Relaxed crystal structures

CaCdZn2O4 (I-42m), relaxed in r2SCAN:
{"group": "I-42m", "cell": {"a": 4.825, "c": 9.696}, "sites": [["Ca", "2a", 0, 0, 0], ["Cd", "2b", 0, 0, 0.5], ["Zn", "4d", 0, 0.5, 0.25], ["O", "8i", 0.2531, 0.2531, 0.143]]}

MgHgZn2O4 (I-42m), relaxed in r2SCAN:
{"group": "I-42m", "cell": {"a": 4.728, "c": 9.342}, "sites": [["Mg", "2a", 0, 0, 0], ["Hg", "2b", 0, 0, 0.5], ["Zn", "4d", 0, 0.5, 0.25], ["O", "8i", 0.2228, 0.2228, 0.1363]]}

SrCdZn2O4 (I-42m), relaxed in r2SCAN:
{"group": "I-42m", "cell": {"a": 4.946, "c": 9.692}, "sites": [["Sr", "2a", 0, 0, 0], ["Cd", "2b", 0, 0, 0.5], ["Zn", "4d", 0, 0.5, 0.25], ["O", "8i", 0.2666, 0.2666, 0.1495]]}

CaHgZn2O4 (I-42m), relaxed in r2SCAN:
{"group": "I-42m", "cell": {"a": 4.748, "c": 10.178}, "sites": [["Ca", "2a", 0, 0, 0], ["Hg", "2b", 0, 0, 0.5], ["Zn", "4d", 0, 0.5, 0.25], ["O", "8i", 0.2476, 0.2476, 0.1454]]}
